Relaxed crystal structures

NaMnV2Se4 (R-3m), relaxed in r2SCAN:
{"group": "R-3m", "cell": {"a": 3.805, "c": 38.437}, "sites": [["Mn", "3a", 0, 0, 0], ["Na", "3b", 0, 0, 0.5], ["V", "6c", 0, 0, 0.0805], ["Se", "6c", 0, 0, 0.3739], ["Se", "6c", 0, 0, 0.7819]]}
